Relaxed surfaces of CsAgCO3 (Ibca)

Miller indices refer to the conventional cell with roughly a = 6.2 Å, b = 6.3 Å, c = 21.7 Å. A slab's termination, or an adsorbate's site, needn't be the most stable one. Unless it was free, the lattice is the bulk crystal's, which may come from another functional.

A (001) slab (4 Ag, 4 C, 4 Cs and 12 O atoms), relaxed in r2SCAN:
24
Lattice="6.2127 0 0 0 6.2917 0 0 0 24.1012" pbc="T T F"
Cs 0 1.573 8.206
O 3.106 1.573 8.213
O 0 4.719 8.213
Cs 3.106 4.719 8.206
C 3.106 1.573 9.483
C 0 4.719 9.483
O 3.917 0.774 10.11
O 2.295 2.372 10.11
O 5.402 3.92 10.11
O 0.811 5.518 10.11
Ag 4.66 0.923 12.051
Ag 1.553 2.223 12.051
Ag 4.66 4.069 12.051
Ag 1.553 5.369 12.051
O 5.402 0.774 13.991
O 0.811 2.372 13.991
O 3.917 3.92 13.991
O 2.295 5.518 13.991
C 0 1.573 14.619
C 3.106 4.719 14.619
O 0 1.573 15.888
Cs 3.106 1.573 15.895
Cs 0 4.719 15.895
O 3.106 4.719 15.888

A (010) slab (16 Ag, 16 C, 16 Cs and 48 O atoms), relaxed in r2SCAN:
96
Lattice="6.2127 0 0 0 21.6073 0 0 0 27.4143" pbc="T T F"
O 0.831 1.92 8.382
O 3.938 8.884 8.382
O 5.381 12.723 8.382
O 2.275 19.687 8.382
Ag 1.553 0 8.677
Ag 4.66 10.804 8.677
Cs 3.044 3.891 8.891
Cs 6.151 6.912 8.891
Cs 3.169 14.695 8.891
Cs 0.062 17.716 8.891
O 6.174 3.855 9.021
O 3.068 6.948 9.021
O 0.039 14.659 9.021
O 3.145 17.752 9.021
C 6.165 2.584 9.053
C 3.058 8.219 9.053
C 0.048 13.388 9.053
C 3.154 19.023 9.053
Ag 4.66 0 9.765
O 5.254 1.996 9.78
O 2.147 8.808 9.78
Ag 1.553 10.804 9.765
O 0.959 12.799 9.78
O 4.065 19.612 9.78
O 2.283 1.942 11.364
O 5.389 8.862 11.364
O 3.93 12.745 11.364
O 0.824 19.666 11.364
Ag 1.553 0 11.582
Ag 4.66 10.804 11.582
C 3.125 2.574 12.119
O 3.145 3.846 12.079
Cs 0.016 3.875 12.147
Cs 3.122 6.929 12.147
O 0.039 6.958 12.079
C 0.019 8.23 12.119
C 3.088 13.377 12.119
O 3.067 14.649 12.079
Cs 6.197 14.678 12.147
Cs 3.09 17.733 12.147
O 6.174 17.762 12.079
C 6.194 19.034 12.119
Ag 4.66 0 12.789
Ag 1.553 10.804 12.789
O 3.94 1.958 12.92
O 0.834 8.845 12.92
O 2.273 12.762 12.92
O 5.379 19.649 12.92
O 0.834 1.958 14.494
O 3.94 8.845 14.494
O 5.379 12.762 14.494
O 2.273 19.649 14.494
Ag 1.553 0 14.625
Ag 4.66 10.804 14.625
C 0.019 2.574 15.296
O 0.039 3.846 15.335
Cs 3.122 3.875 15.268
Cs 0.016 6.929 15.268
O 3.145 6.958 15.335
C 3.125 8.23 15.296
C 6.194 13.377 15.296
O 6.174 14.649 15.335
Cs 3.09 14.678 15.268
Cs 6.197 17.733 15.268
O 3.067 17.762 15.335
C 3.088 19.034 15.296
Ag 4.66 0 15.833
Ag 1.553 10.804 15.833
O 5.389 1.942 16.051
O 2.283 8.862 16.051
O 0.824 12.745 16.051
O 3.93 19.666 16.051
Ag 1.553 0 17.649
O 2.147 1.996 17.634
O 5.254 8.808 17.634
Ag 4.66 10.804 17.649
O 4.065 12.799 17.634
O 0.959 19.612 17.634
C 3.058 2.584 18.361
O 3.068 3.855 18.393
O 6.174 6.948 18.393
C 6.165 8.219 18.361
C 3.154 13.388 18.361
O 3.145 14.659 18.393
O 0.039 17.752 18.393
C 0.048 19.023 18.361
Cs 6.151 3.891 18.523
Cs 3.044 6.912 18.523
Cs 0.062 14.695 18.523
Cs 3.169 17.716 18.523
Ag 4.66 0 18.737
Ag 1.553 10.804 18.737
O 3.938 1.92 19.033
O 0.831 8.884 19.033
O 2.275 12.723 19.033
O 5.381 19.687 19.033

A (011) slab (8 Ag, 8 C, 8 Cs and 24 O atoms), relaxed in r2SCAN:
48
Lattice="6.2127 0 0 3.1064 11.2523 0 0 0 28.0591" pbc="T T F"
Cs 6.269 4.009 8.257
O 2.263 2.008 8.355
O 3.125 4.05 8.386
C 3.143 2.854 8.79
Ag 1.537 0.282 9.22
O 3.904 9.625 9.511
O 4.067 2.505 9.652
Ag 4.652 0.615 10.258
C 3.043 9.202 10.375
Cs 6.136 7.971 10.608
O 3.056 7.985 10.734
O 8.358 9.988 10.904
O 7.003 2.936 11.166
Cs 3.066 5.026 11.329
O 6.145 4.971 11.273
C 6.165 3.77 11.699
Ag 1.529 1.165 11.991
O 5.371 10.506 12.389
O 5.357 3.428 12.654
Ag 4.642 1.522 13.142
C 6.216 10.125 13.296
O 6.239 8.897 13.626
Cs 3.105 8.877 13.711
O 7.031 10.95 13.878
O 2.288 3.82 14.181
Cs 6.214 5.893 14.348
O 3.08 5.874 14.433
C 3.103 4.645 14.763
Ag 1.57 1.996 14.917
O 0.856 0.089 15.405
O 3.949 4.264 15.671
Ag 4.684 2.353 16.069
C 3.154 11.001 16.36
Cs 6.253 9.744 16.73
O 3.174 9.799 16.786
O 5.423 0.581 16.893
O 7.174 4.782 17.155
O 6.263 6.786 17.325
Cs 3.183 6.799 17.451
C 6.276 5.568 17.684
Ag 1.561 2.903 17.801
O 2.146 1.013 18.407
O 5.415 5.146 18.549
Ag 4.676 3.236 18.839
C 3.069 0.664 19.27
O 3.95 1.509 19.705
O 6.194 10.721 19.673
Cs 3.05 10.762 19.802

A (013) slab (12 Ag, 12 C, 12 Cs and 36 O atoms), relaxed in r2SCAN:
72
Lattice="6.2127 0 0 3.1064 14.3452 0 0 0 33.3056" pbc="T T F"
O 3.076 0.006 8.247
Cs 9.252 14.311 8.175
O 7.048 12.464 9.025
C 6.168 13.412 9.093
O 5.25 13.436 10.028
O 6.254 1.964 10.54
Ag 7.764 11.225 10.517
Cs 3.119 2.055 10.553
O 5.389 0.062 11.261
Ag 4.659 11.939 11.336
C 6.235 1.036 11.407
O 2.277 9.583 11.55
O 0.841 1.099 12.415
C 3.151 9.53 12.499
O 4.054 10.458 12.665
Ag 7.76 13.118 12.726
O 3.098 3.997 12.946
Cs 6.209 4.02 12.889
Cs 6.272 8.512 13.267
O 3.143 8.553 13.31
O 3.923 2.063 13.628
Ag 4.661 13.912 13.644
C 3.097 3.054 13.794
O 7.03 11.525 13.857
O 2.272 3.112 14.795
C 6.197 11.553 14.851
Ag 4.657 0.732 15.05
O 5.387 12.545 15.053
Cs 3.122 6.149 15.185
O 6.229 6.123 15.21
Cs 3.102 10.573 15.694
O 6.181 10.567 15.656
O 5.413 4.182 15.887
Ag 1.532 1.579 15.995
C 6.228 5.175 16.062
O 8.492 13.526 16.236
O 7.04 5.242 17.069
C 3.092 13.593 17.243
Ag 4.68 2.844 17.311
O 0.8 0.241 17.418
O 3.138 8.202 17.649
Cs 6.218 8.195 17.612
O 3.09 12.646 18.096
Cs 6.197 12.619 18.12
Ag 1.556 3.691 18.256
O 3.932 6.223 18.252
O 3.941 1.311 18.51
C 3.122 7.215 18.455
O 2.289 7.243 19.448
C 3.115 1.369 19.512
O 2.289 2.36 19.678
Ag 4.658 4.857 19.662
O 6.177 10.215 19.996
Cs 3.047 10.256 20.039
O 3.114 0.426 20.36
Cs 6.216 0.403 20.417
Ag 1.56 5.65 20.58
O 5.265 8.31 20.64
C 6.168 9.238 20.807
O 5.372 3.324 20.891
O 7.042 9.186 21.756
C 6.191 3.387 21.899
O 7.037 4.361 22.045
Ag 4.66 6.83 21.969
Cs 3.094 2.368 22.753
O 6.172 2.459 22.766
Ag 7.767 7.543 22.789
O 4.069 5.332 23.278
C 3.151 5.357 24.213
O 2.271 6.304 24.281
O 3.137 4.417 25.059
Cs 6.28 4.457 25.131
